Relaxed structures from a DFT study of interstitial H at the P core of the 90° Shockley partial in InP (F-43m)

They can include metastable forms and reference structures, such as a clean host or a free molecule. Learned potentials proposed many of the starting structures, and made any amorphous part.

The defect in the dipole's cell (HIn288P288, charge -3), relaxed in r2SCAN:
577
Lattice="20.4103 -20.5032 0.021 22.9027 20.5032 -0.0398 0 0 16.707" pbc="T T T"
P 21.24 -17.519 0.029
In 23.629 -16.654 0.023
P 16.283 -14.092 0.019
P 23.523 -14.094 0.011
In 18.7 -13.242 0.015
P 11.41 -10.685 0.022
P 18.674 -10.68 0.009
P 21.13 -7.268 0.002
In 8.953 -6.376 0.016
In 30.709 -6.418 0.001
P 37.703 -3.92 -0.009
P 8.856 -3.819 0.018
P 23.665 -3.846 -0.006
In 3.981 -2.987 0.021
P 39.811 -0.45 0.002
In 8.198 0.404 0.037
P 36.892 2.935 0.015
In 31.83 3.718 0.041
In 39.298 3.848 -0.005
In 17.382 3.9 -0.012
P 31.873 6.322 0.007
P 17.446 6.442 -0.011
P 24.598 6.417 -0.015
In 34.293 7.224 -0.012
In 19.837 7.288 -0.014
In 27.022 7.262 -0.011
P 19.842 9.837 -0.009
P 27.052 9.826 -0.013
In 15.048 10.634 0.005
In 22.241 10.69 -0.014
In 29.475 10.674 -0.008
P 15.016 13.173 0.044
P 22.192 13.243 -0.012
P 29.443 13.24 -0.019
In 17.398 14.043 -0.016
In 24.594 14.097 -0.017
P 24.476 16.652 -0.018
In 19.65 17.494 -0.014
P 3.601 -0.444 0.098
In 1.192 0.434 0.062
In 33.18 -3.094 0.184
In 14.543 0.593 0.195
P 33.916 -0.625 0.776
In 12.058 0.594 1.466
P 35.943 -0.62 1.773
P 12.751 -3.726 1.932
P 29.902 -0.474 1.944
In 12.67 -6.307 2.033
In 25.287 0.457 2.035
P 11.428 3.037 2.014
In 6.765 3.898 2.038
In 13.791 3.941 2.043
In 9.072 7.284 2.027
P 17.641 -17.509 2.113
In 20.044 -16.649 2.114
P 19.918 -14.094 2.102
P 27.09 -14.06 2.069
In 15.018 -13.283 2.105
In 22.322 -13.241 2.097
P 15.03 -10.697 2.098
P 22.287 -10.685 2.09
P 29.452 -10.682 2.07
In 31.865 -9.899 2.074
In 10.213 -9.775 2.113
In 17.456 -9.835 2.098
In 24.687 -9.818 2.087
P 31.845 -7.37 2.07
P 17.508 -7.266 2.101
P 24.717 -7.266 2.081
P 10.231 -7.185 2.104
In 19.934 -6.412 2.092
In 27.121 -6.412 2.074
P 20.075 -3.852 2.098
P 27.208 -3.861 2.057
P 5.238 -3.825 2.119
In 36.507 -3.123 2.085
In 22.498 -2.972 2.078
In 29.611 -3.02 2.057
In 7.658 -2.922 2.15
In 15.275 -2.934 2.061
P 15.9 -0.448 2.117
P 22.863 -0.428 2.082
In 18.271 0.422 2.106
In 40.898 0.444 2.098
P 4.406 2.975 2.086
P 18.507 2.978 2.077
P 25.682 2.998 2.07
In 35.527 3.696 2.072
In 28.148 3.826 2.063
In 20.901 3.854 2.081
P 35.497 6.305 2.069
P 21.005 6.413 2.079
P 28.231 6.398 2.077
P 13.845 6.473 2.071
In 30.673 7.226 2.094
In 16.252 7.261 2.079
In 23.41 7.276 2.078
P 16.252 9.802 2.088
P 23.439 9.835 2.079
P 30.704 9.814 2.08
In 18.638 10.673 2.083
In 25.851 10.693 2.079
P 18.587 13.221 2.087
P 25.819 13.254 2.077
In 20.974 14.086 2.077
In 28.235 14.118 2.078
P 20.85 16.638 2.076
In 23.235 17.505 2.067
P 22.893 20.055 2.078
In 34.23 -6.545 2.176
In 4.827 0.432 2.161
P 33.006 2.861 2.179
P 34.164 -4.018 2.307
P 7.275 -0.38 2.265
In 32.249 0.382 2.446
P 12.322 -0.425 3.856
In 28.795 0.411 4.031
P 30.614 -4.088 4.121
In 26.071 -2.985 4.141
In 11.646 -2.89 4.093
P 26.397 -0.437 4.137
P 39.593 -0.437 4.086
In 37.093 0.406 4.051
P 14.925 2.971 4.119
P 36.851 2.963 4.139
P 7.883 3.101 4.149
In 39.284 3.826 4.144
In 10.273 3.937 4.116
P 10.262 6.476 4.117
In 19.625 17.523 4.146
P 21.241 -17.522 4.2
In 23.635 -16.663 4.196
P 16.274 -14.111 4.187
P 23.51 -14.109 4.185
In 18.691 -13.256 4.187
In 25.904 -13.253 4.175
P 11.417 -10.687 4.194
P 18.673 -10.693 4.181
P 25.852 -10.703 4.173
In 28.251 -9.874 4.164
In 13.83 -9.78 4.177
In 21.086 -9.836 4.178
P 21.132 -7.278 4.174
P 28.239 -7.338 4.163
P 13.857 -7.192 4.155
In 30.656 -6.601 4.163
In 16.306 -6.373 4.187
In 23.538 -6.405 4.166
In 9.034 -6.248 4.198
P 23.664 -3.851 4.16
P 37.68 -3.881 4.206
P 16.421 -3.809 4.195
P 9.074 -3.641 4.207
In 3.949 -2.996 4.195
In 18.887 -2.972 4.184
P 3.567 -0.451 4.191
P 19.326 -0.438 4.247
In 1.161 0.429 4.186
In 14.717 0.397 4.194
In 21.748 0.44 4.201
P 29.335 2.941 4.167
P 22.076 2.989 4.17
In 17.316 3.827 4.159
In 24.498 3.86 4.162
P 17.413 6.384 4.167
P 24.613 6.423 4.165
P 31.868 6.354 4.204
In 34.303 7.222 4.163
In 12.66 7.287 4.161
In 19.806 7.257 4.168
In 27.037 7.278 4.165
P 12.646 9.82 4.161
P 19.827 9.813 4.171
P 27.081 9.849 4.164
In 15.057 10.609 4.183
In 22.225 10.678 4.167
In 29.506 10.723 4.164
P 15.032 13.137 4.215
P 22.178 13.233 4.167
P 29.514 13.306 4.159
In 17.386 14.072 4.177
In 24.579 14.09 4.162
P 24.451 16.644 4.158
In 31.833 3.768 4.257
In 32.916 -3.149 4.374
In 8.382 0.587 4.394
P 32.183 -0.66 4.873
In 10.861 0.588 5.662
P 30.177 -0.66 5.891
P 27.16 -3.901 6.239
In 29.565 -3.148 6.198
P 36.095 -0.457 6.171
In 40.815 0.424 6.195
P 11.44 3.038 6.181
In 28.138 3.838 6.241
In 13.828 3.863 6.223
P 13.839 6.417 6.236
In 9.069 7.274 6.218
P 25.807 13.238 6.247
In 20.964 14.103 6.247
In 28.222 14.096 6.242
P 20.835 16.658 6.236
In 23.221 17.523 6.238
P 22.865 20.073 6.215
P 17.604 -17.52 6.276
In 20.016 -16.67 6.281
P 19.902 -14.108 6.279
P 27.085 -14.071 6.277
In 22.308 -13.256 6.274
In 15.065 -13.239 6.279
P 15.051 -10.665 6.261
P 22.274 -10.697 6.269
P 29.448 -10.689 6.255
In 31.855 -9.882 6.275
In 10.221 -9.782 6.286
In 17.475 -9.823 6.27
In 24.672 -9.832 6.258
P 31.834 -7.353 6.278
P 17.527 -7.262 6.26
P 24.697 -7.28 6.258
P 10.233 -7.191 6.284
In 27.103 -6.45 6.254
In 34.231 -6.538 6.308
In 19.951 -6.409 6.264
In 12.671 -6.309 6.269
P 5.213 -3.854 6.272
P 20.099 -3.854 6.258
P 12.741 -3.723 6.275
In 22.526 -2.979 6.26
In 36.454 -2.994 6.278
In 7.62 -2.929 6.272
In 15.244 -2.917 6.307
P 7.011 -0.44 6.321
P 22.932 -0.44 6.269
In 4.646 0.421 6.31
In 18.106 0.431 6.323
In 25.345 0.452 6.263
P 4.39 2.978 6.27
P 18.481 2.976 6.257
P 25.686 2.999 6.253
P 33.196 2.966 6.321
In 20.888 3.843 6.254
In 35.633 3.817 6.269
In 6.761 3.884 6.264
P 20.999 6.405 6.256
P 28.234 6.407 6.256
P 35.554 6.392 6.25
In 16.237 7.244 6.256
In 23.406 7.267 6.253
In 30.668 7.258 6.281
P 16.249 9.786 6.27
P 23.435 9.827 6.254
P 30.701 9.836 6.26
In 18.63 10.675 6.257
In 25.848 10.678 6.253
P 18.581 13.225 6.263
P 34.161 -4.02 6.37
P 15.647 -0.379 6.424
In 33.669 0.447 6.582
P 10.584 -0.442 8.033
In 29.163 0.397 8.201
In 25.891 -13.212 8.349
P 25.859 -10.668 8.349
In 28.262 -9.839 8.342
P 28.265 -7.299 8.348
P 13.895 -7.238 8.332
P 30.666 -3.954 8.331
P 16.484 -3.847 8.349
P 23.694 -3.84 8.349
In 26.113 -2.965 8.345
In 11.272 -2.911 8.266
P 19.364 -0.455 8.35
P 26.644 -0.439 8.256
P 39.724 -0.441 8.304
In 37.256 0.342 8.339
In 21.775 0.436 8.348
P 36.873 2.924 8.334
P 7.94 2.979 8.33
P 22.073 2.988 8.343
P 29.407 2.956 8.291
P 15.004 3.107 8.336
In 39.273 3.826 8.339
In 10.298 3.897 8.279
In 17.379 3.906 8.348
In 24.498 3.855 8.344
P 10.258 6.442 8.302
P 24.603 6.415 8.344
In 12.658 7.261 8.323
In 19.832 7.295 8.343
P 12.646 9.799 8.336
P 19.839 9.844 8.346
P 27.056 9.818 8.345
In 22.236 10.7 8.339
P 29.444 13.238 8.34
P 22.183 13.253 8.335
In 17.369 14.093 8.342
In 24.586 14.105 8.333
P 24.464 16.659 8.322
In 19.613 17.516 8.323
P 21.221 -17.526 8.372
In 23.614 -16.665 8.373
P 16.28 -14.105 8.371
P 23.509 -14.106 8.363
In 18.693 -13.249 8.371
P 11.421 -10.685 8.379
P 18.675 -10.683 8.363
In 13.843 -9.812 8.359
In 21.089 -9.827 8.36
P 21.136 -7.267 8.357
In 30.667 -6.484 8.363
In 8.953 -6.377 8.374
In 16.334 -6.402 8.354
In 23.547 -6.398 8.354
P 37.659 -3.869 8.359
P 8.856 -3.82 8.376
In 33.029 -3.078 8.445
In 3.97 -2.984 8.367
In 18.931 -2.989 8.355
P 3.561 -0.444 8.43
In 1.135 0.422 8.366
In 8.197 0.403 8.393
In 31.891 3.78 8.393
P 17.443 6.447 8.35
P 31.886 6.365 8.36
In 34.321 7.223 8.358
In 27.031 7.251 8.352
In 15.049 10.624 8.354
In 29.477 10.671 8.357
P 15.013 13.156 8.377
In 14.538 0.597 8.553
P 33.721 -0.72 8.74
In 12.055 0.597 9.823
P 12.752 -3.728 10.286
P 27.09 -14.058 10.422
P 22.288 -10.687 10.446
P 29.454 -10.673 10.427
In 31.862 -9.863 10.44
In 24.687 -9.817 10.444
P 24.72 -7.265 10.441
P 31.849 -7.333 10.446
In 19.946 -6.406 10.449
In 27.122 -6.405 10.437
In 12.671 -6.308 10.387
P 27.228 -3.855 10.44
In 22.536 -2.966 10.439
In 29.639 -3.009 10.439
In 15.277 -2.934 10.413
P 29.985 -0.47 10.424
P 22.971 -0.428 10.42
P 36.138 -0.413 10.447
In 25.445 0.426 10.377
In 40.876 0.428 10.403
P 4.399 2.976 10.434
P 11.427 3.04 10.371
P 18.508 2.981 10.432
P 25.72 2.983 10.413
In 28.192 3.783 10.423
In 6.76 3.899 10.391
In 13.788 3.946 10.4
In 20.902 3.858 10.433
P 35.518 6.274 10.431
P 21.005 6.416 10.43
P 28.252 6.367 10.425
P 13.844 6.478 10.43
In 9.072 7.292 10.384
In 16.248 7.273 10.438
In 23.409 7.279 10.431
P 16.246 9.814 10.449
P 23.437 9.839 10.429
P 30.709 9.804 10.442
In 18.63 10.689 10.432
In 25.849 10.695 10.43
P 18.575 13.236 10.428
P 25.813 13.257 10.425
In 20.963 14.099 10.422
In 28.229 14.121 10.43
P 20.838 16.646 10.407
In 23.221 17.51 10.408
P 22.884 20.058 10.406
P 17.62 -17.518 10.462
In 20.022 -16.661 10.462
P 19.916 -14.1 10.455
In 15.023 -13.289 10.462
In 22.319 -13.245 10.451
P 15.038 -10.699 10.452
In 10.218 -9.782 10.471
In 17.462 -9.832 10.453
P 17.518 -7.262 10.456
P 10.233 -7.19 10.459
In 34.248 -6.5 10.493
P 34.211 -3.995 10.52
P 5.229 -3.821 10.467
P 20.104 -3.845 10.452
In 7.65 -2.92 10.501
In 36.517 -2.902 10.454
P 15.9 -0.447 10.467
In 32.414 0.344 10.54
In 4.801 0.429 10.496
In 18.27 0.424 10.456
P 33.044 2.867 10.498
In 35.573 3.636 10.451
In 30.69 7.213 10.47
P 7.255 -0.379 10.613
P 12.32 -0.426 12.209
H 34.527 -0.681 12.252
In 11.643 -2.891 12.444
In 37.427 0.389 12.419
In 23.63 -16.661 12.546
P 16.293 -14.097 12.546
P 23.517 -14.104 12.538
In 18.705 -13.245 12.542
In 25.91 -13.24 12.528
P 11.422 -10.701 12.549
P 18.684 -10.683 12.537
P 25.867 -10.688 12.528
In 13.831 -9.784 12.528
In 21.095 -9.827 12.534
In 28.264 -9.842 12.518
P 21.144 -7.27 12.532
P 28.264 -7.303 12.525
P 13.859 -7.195 12.508
In 30.665 -6.492 12.53
In 16.307 -6.373 12.538
In 23.551 -6.395 12.529
In 9.031 -6.248 12.549
P 30.654 -3.97 12.55
P 37.704 -3.87 12.523
P 16.425 -3.808 12.543
P 23.695 -3.843 12.526
In 3.941 -2.993 12.544
In 18.893 -2.97 12.528
In 26.11 -2.969 12.538
P 3.561 -0.448 12.538
P 26.502 -0.435 12.516
In 1.152 0.43 12.523
In 14.714 0.398 12.544
In 21.777 0.435 12.515
P 29.364 2.935 12.541
P 36.898 2.943 12.546
P 14.925 2.97 12.47
P 22.088 2.987 12.511
P 7.881 3.105 12.501
In 17.314 3.832 12.511
In 24.517 3.848 12.502
In 39.292 3.841 12.514
In 10.27 3.944 12.47
P 17.412 6.39 12.522
P 24.619 6.415 12.508
P 10.263 6.485 12.472
In 34.316 7.203 12.511
In 12.66 7.302 12.516
In 19.805 7.26 12.517
In 27.044 7.268 12.503
P 12.648 9.837 12.517
P 19.825 9.815 12.515
P 27.082 9.842 12.509
In 15.054 10.648 12.54
In 22.222 10.683 12.516
In 29.506 10.719 12.519
P 22.173 13.237 12.511
P 29.511 13.304 12.511
In 17.389 14.095 12.523
In 24.574 14.093 12.51
P 24.443 16.647 12.502
In 19.658 17.517 12.512
P 21.233 -17.519 12.55
P 9.069 -3.64 12.557
In 33.037 -3.199 12.617
P 19.346 -0.437 12.581
P 39.856 -0.438 12.553
In 28.969 0.369 12.616
In 31.867 3.695 12.611
P 31.892 6.306 12.567
P 15.025 13.179 12.564
In 8.373 0.588 12.74
P 33.194 -0.674 12.758
In 10.855 0.589 14.008
P 11.438 3.038 14.531
In 20.034 -16.655 14.644
P 19.918 -14.095 14.635
P 27.091 -14.061 14.629
In 15.062 -13.244 14.629
In 22.323 -13.243 14.628
P 15.049 -10.669 14.615
P 22.29 -10.683 14.624
P 29.459 -10.669 14.608
In 10.217 -9.785 14.631
In 17.473 -9.825 14.622
In 24.689 -9.811 14.613
In 31.862 -9.844 14.624
P 17.523 -7.263 14.612
P 24.725 -7.259 14.618
P 31.855 -7.31 14.625
P 10.231 -7.192 14.633
In 19.947 -6.41 14.615
In 27.131 -6.4 14.615
In 12.668 -6.311 14.619
P 5.208 -3.851 14.622
P 20.09 -3.855 14.607
P 27.247 -3.857 14.623
P 12.739 -3.725 14.624
In 22.514 -2.98 14.605
In 36.541 -2.992 14.613
In 7.617 -2.928 14.622
In 29.624 -2.904 14.622
P 30.289 -0.475 14.596
P 22.907 -0.44 14.605
P 36.321 -0.443 14.565
In 25.317 0.448 14.578
In 40.97 0.449 14.628
P 4.39 2.983 14.621
P 18.485 2.973 14.602
P 25.69 2.997 14.6
In 20.893 3.84 14.594
In 35.647 3.801 14.627
In 6.761 3.892 14.616
In 13.828 3.861 14.574
In 28.145 3.852 14.597
P 13.841 6.416 14.584
P 21.001 6.403 14.601
P 28.231 6.417 14.605
P 35.551 6.378 14.615
In 30.676 7.236 14.626
In 9.074 7.29 14.572
In 16.235 7.255 14.609
In 23.409 7.264 14.595
P 16.245 9.8 14.623
P 23.434 9.825 14.6
P 30.703 9.82 14.61
In 18.635 10.666 14.605
In 25.846 10.677 14.597
P 18.592 13.212 14.6
P 25.805 13.238 14.595
In 20.976 14.091 14.607
In 28.218 14.099 14.592
P 20.86 16.641 14.604
In 23.242 17.516 14.604
P 22.974 20.072 14.62
P 17.629 -17.51 14.652
In 34.254 -6.492 14.68
P 34.216 -3.961 14.735
In 15.243 -2.918 14.653
P 7.008 -0.437 14.672
In 4.641 0.424 14.661
In 18.111 0.429 14.656
P 33.213 2.887 14.722
P 15.651 -0.381 14.769
In 33.896 0.395 14.979
P 10.585 -0.441 16.382
In 28.904 0.394 16.49
In 11.272 -2.911 16.616
In 37.411 0.395 16.635
In 10.298 3.896 16.63
In 25.904 -13.195 16.703
P 25.879 -10.648 16.703
In 13.834 -9.816 16.708
In 21.089 -9.827 16.71
In 28.284 -9.808 16.694
P 28.307 -7.262 16.7
P 13.888 -7.242 16.684
In 16.326 -6.405 16.705
In 23.54 -6.401 16.702
P 16.472 -3.851 16.7
P 30.773 -3.871 16.695
In 18.916 -2.992 16.701
In 26.073 -2.962 16.678
P 19.342 -0.458 16.695
P 26.449 -0.425 16.667
In 21.744 0.442 16.678
P 7.94 2.98 16.681
P 22.066 2.99 16.691
P 29.333 2.95 16.676
P 15.006 3.104 16.685
In 24.491 3.857 16.684
P 10.26 6.443 16.651
In 12.661 7.257 16.67
P 12.652 9.796 16.674
